Relaxed crystal structures

YGe3N5 (P-6m2), relaxed in r2SCAN:
{"group": "P-6m2", "cell": {"a": 3.253, "c": 11.794}, "sites": [["Y", "1a", 0, 0, 0], ["Ge", "1b", 0, 0, 0.5], ["Ge", "2h", "1/3", "2/3", 0.2607], ["N", "1d", "1/3", "2/3", 0.5], ["N", "2g", 0, 0, 0.3227], ["N", "2h", "1/3", "2/3", 0.1136]]}

YGe3N5 (P212121), relaxed in r2SCAN:
{"group": "P2_12_12_1", "cell": {"a": 7.717, "b": 12.005, "c": 4.976}, "sites": [["Y", "4a", 0.4818, 0.8466, 0.5862], ["Ge", "4a", 0.803, 0.8476, 0.0737], ["Ge", "4a", 0.2074, 0.9171, 0.0729], ["Ge", "4a", 0.5449, 0.0533, 0.069], ["N", "4a", 0.9864, 0.9394, -0.0589], ["N", "4a", 0.3369, 0.7973, 0.0199], ["N", "4a", 0.6235, 0.9231, -0.0612], ["N", "4a", 0.3078, 0.0524, -0.0536], ["N", "4a", 0.6665, 0.172, 0.9392]]}

YGe3N5 (P213), relaxed in r2SCAN:
{"group": "P2_13", "cell": {"a": 7.639}, "sites": [["Y", "4a", 0.3376, 0.3376, 0.3376], ["Ge", "12b", 0.284, 0.9543, 0.1173], ["N", "4a", 0.076, 0.076, 0.076], ["N", "4a", 0.7069, 0.7069, 0.7069], ["N", "12b", 0.4564, 0.1067, 0.191]]}

YGe3N5 (Pna21), relaxed in r2SCAN:
{"group": "Pna2_1", "cell": {"a": 7.519, "b": 11.973, "c": 5.011}, "sites": [["Y", "4a", 0.2477, 0.8372, 0.6], ["Ge", "4a", 0.5466, 0.8433, 0.0818], ["Ge", "4a", 0.9499, 0.9174, 0.0594], ["Ge", "4a", 0.2855, 0.0528, 0.0719], ["N", "4a", 0.719, 0.9429, 0.9464], ["N", "4a", 0.0142, 0.7881, 0.9022], ["N", "4a", 0.337, 0.9096, 1.0032], ["N", "4a", 0.0457, 0.0555, 0.9322], ["N", "4a", 0.4082, 0.1724, 0.9404]]}

YGe3N5 (P212121), relaxed in r2SCAN:
{"group": "P2_12_12_1", "cell": {"a": 8.058, "b": 11.685, "c": 4.94}, "sites": [["Y", "4a", 0.542, 0.8116, 0.4935], ["Ge", "4a", 0.838, 0.8306, 0.048], ["Ge", "4a", 0.2124, 0.9178, 0.016], ["Ge", "4a", 0.5432, 0.0387, 0.0616], ["N", "4a", 1.0272, 0.889, 1.2323], ["N", "4a", 0.2988, 0.8088, 0.7965], ["N", "4a", 0.6526, 0.9079, 0.1265], ["N", "4a", 0.1368, 0.0237, 0.7632], ["N", "4a", 0.631, 0.1734, 1.1861]]}

YGe3N5 (Pna21), relaxed in r2SCAN:
{"group": "Pna2_1", "cell": {"a": 11.75, "b": 4.939, "c": 7.908}, "sites": [["Y", "4a", 0.0518, 0.4969, 0.503], ["Ge", "4a", 0.127, 0.0673, 0.8426], ["Ge", "4a", 0.1279, 0.9681, 0.2425], ["Ge", "4a", 0.2153, 0.548, 1.0285], ["N", "4a", 0.1381, 0.2183, 1.0612], ["N", "4a", -0.0027, 0.7652, 0.2472], ["N", "4a", 0.1406, 0.0932, 0.4546], ["N", "4a", 0.2313, 0.675, 0.2468], ["N", "4a", 0.1106, 0.7059, 0.8818]]}

YGe3N5 (P21/c), relaxed in r2SCAN:
{"group": "P2_1/n", "cell": {"a": 8.197, "b": 5.034, "c": 12.035, "beta": 104.35}, "sites": [["Y", "2c", 0, 0.5, 0], ["Y", "2d", 0.5, 0.5, 0], ["Ge", "4e", 0.2916, 0.0396, 0.0871], ["Ge", "4e", 0.6761, 0.0088, 0.1793], ["Ge", "4e", 0.0598, 0.061, 0.2602], ["N", "4e", 0.486, 0.2242, 0.1737], ["N", "4e", 0.7059, 0.8312, 0.0542], ["N", "4e", 0.1048, 0.1539, 0.1261], ["N", "4e", 0.6481, 0.7307, 0.27], ["N", "4e", 0.1961, 0.1773, 0.4006]]}

YGe3N5 (Pna21), relaxed in r2SCAN:
{"group": "Pna2_1", "cell": {"a": 7.994, "b": 12.226, "c": 4.673}, "sites": [["Y", "4a", 0.306, 0.8002, 0.5], ["Ge", "4a", 0.5722, 0.8368, -0.0627], ["Ge", "4a", 0.9543, 0.9151, -0.0485], ["Ge", "4a", 0.3124, 0.0004, -0.0329], ["N", "4a", 0.7596, 0.8841, 0.1726], ["N", "4a", 0.0466, 0.8006, 0.7485], ["N", "4a", 0.3554, 0.8526, 0.0494], ["N", "4a", 0.8887, 0.017, 0.6825], ["N", "4a", 0.474, 0.0808, 0.1211]]}

YGe3N5 (Pna21), relaxed in r2SCAN:
{"group": "Pna2_1", "cell": {"a": 7.94, "b": 11.936, "c": 5.077}, "sites": [["Y", "4a", 0.3209, 0.7761, 0.5], ["Ge", "4a", 0.5684, 0.842, 0.0844], ["Ge", "4a", 0.9577, 0.9249, 0.121], ["Ge", "4a", 0.2956, 0.0417, 0.1179], ["N", "4a", 0.7453, 0.9135, 0.2694], ["N", "4a", 0.0488, 0.7947, 0.2483], ["N", "4a", 0.3766, 0.908, 0.197], ["N", "4a", 0.9286, -0.05, 0.757], ["N", "4a", 0.4013, 0.1695, 0.2326]]}

LaGe3N5 (P212121), relaxed in r2SCAN:
{"group": "P2_12_12_1", "cell": {"a": 8.23, "b": 11.802, "c": 4.995}, "sites": [["La", "4a", 0.5539, 0.8211, 0.5062], ["Ge", "4a", 0.8371, 0.8352, 0.028], ["Ge", "4a", 0.2089, 0.9169, -0.0023], ["Ge", "4a", 0.5366, 0.0383, 0.0403], ["N", "4a", 0.0196, 0.9012, 0.202], ["N", "4a", 0.2928, 0.8004, 0.8074], ["N", "4a", 0.6457, 0.9074, 0.0739], ["N", "4a", 0.1434, 0.0188, 0.7333], ["N", "4a", 0.6199, 0.1703, 0.1725]]}

LaGe3N5 (Pna21), relaxed in r2SCAN:
{"group": "Pna2_1", "cell": {"a": 7.859, "b": 12.101, "c": 5.052}, "sites": [["La", "4a", 0.2627, 0.8357, 0.6], ["Ge", "4a", 0.5573, 0.8445, 0.0895], ["Ge", "4a", 0.9497, 0.9173, 0.0624], ["Ge", "4a", 0.2849, 0.0486, 0.075], ["N", "4a", 0.7286, 0.9365, 0.9436], ["N", "4a", 0.0272, 0.7891, 0.9268], ["N", "4a", 0.3547, 0.9095, 1.02], ["N", "4a", 0.0586, 0.0464, 0.9284], ["N", "4a", 0.3991, 0.1673, 0.9445]]}

YGe3N5 (C2), relaxed in r2SCAN:
{"group": "I2", "cell": {"a": 8.072, "b": 5.067, "c": 11.933, "beta": 103.14}, "sites": [["Y", "2a", 0, 0.5, 0], ["Y", "2b", 0.5, 0.5387, 0], ["Ge", "4c", 0.2832, 0.0858, 0.092], ["Ge", "4c", 0.6778, 0.1116, 0.1822], ["Ge", "4c", 0.064, 0.1144, 0.2731], ["N", "4c", 0.4711, 0.2596, 0.1908], ["N", "4c", 0.7205, 0.234, 0.0481], ["N", "4c", 0.0966, 0.2062, 0.1363], ["N", "4c", 0.649, 0.7448, 0.1993], ["N", "4c", 0.2077, 0.2271, 0.4082]]}

YGe3N5 (P21), relaxed in r2SCAN:
{"group": "P2_1", "cell": {"a": 7.633, "b": 4.998, "c": 11.928, "beta": 92.83}, "sites": [["Y", "2a", 0.2362, 0.59, 0.844], ["Y", "2a", 0.7715, 0.5611, 0.6875], ["Ge", "2a", 0.5472, 0.072, 0.8429], ["Ge", "2a", 0.9411, 0.1201, 0.9184], ["Ge", "2a", 0.298, 0.0937, 0.0393], ["Ge", "2a", 0.0555, 0.1249, 0.6579], ["Ge", "2a", 0.4675, 0.1273, 0.5825], ["Ge", "2a", 0.7866, 0.1368, 0.4387], ["N", "2a", 0.7155, 0.2171, 0.9516], ["N", "2a", -0.0054, 0.2903, 0.7909], ["N", "2a", 0.332, 0.1566, 0.8922], ["N", "2a", 0.0623, 0.2454, 0.0521], ["N", "2a", 0.4338, 0.2022, 0.1589], ["N", "2a", 0.251, 0.2814, 0.5972], ["N", "2a", 0.606, 0.1839, 0.7069], ["N", "2a", 0.8824, 0.2638, 0.5671], ["N", "2a", 0.4513, 0.7585, 0.554], ["N", "2a", 0.9032, 0.2699, 0.318]]}

YGe3N5 (P21/c), relaxed in r2SCAN:
{"group": "P2_1/c", "cell": {"a": 6.88, "b": 11.281, "c": 6.058, "beta": 100.93}, "sites": [["Y", "4e", 0.2381, 0.0214, 0.2831], ["Ge", "4e", 0.0208, 0.7402, 0.466], ["Ge", "4e", 0.3018, 0.5883, 0.2653], ["Ge", "4e", 0.3933, 0.1942, 0.8318], ["N", "4e", 0.1372, 0.5938, 0.4687], ["N", "4e", 0.142, 0.2414, 0.3205], ["N", "4e", 0.1676, 0.6281, 0.9887], ["N", "4e", 0.4194, 0.052, 0.7023], ["N", "4e", 0.4746, 0.1862, 0.1475]]}

LaGe3N5 (P21/c), relaxed in r2SCAN:
{"group": "P2_1/c", "cell": {"a": 6.948, "b": 11.593, "c": 6.138, "beta": 100.22}, "sites": [["La", "4e", 0.2248, 0.0247, 0.284], ["Ge", "4e", 0.0176, 0.7436, 0.4718], ["Ge", "4e", 0.3036, 0.5936, 0.2761], ["Ge", "4e", 0.395, 0.1907, 0.8312], ["N", "4e", 0.1352, 0.6028, 0.4736], ["N", "4e", 0.1421, 0.2518, 0.3117], ["N", "4e", 0.1586, 0.6269, 1.0075], ["N", "4e", 0.4175, 0.0465, 0.7222], ["N", "4e", 0.4826, 0.1958, 0.1431]]}
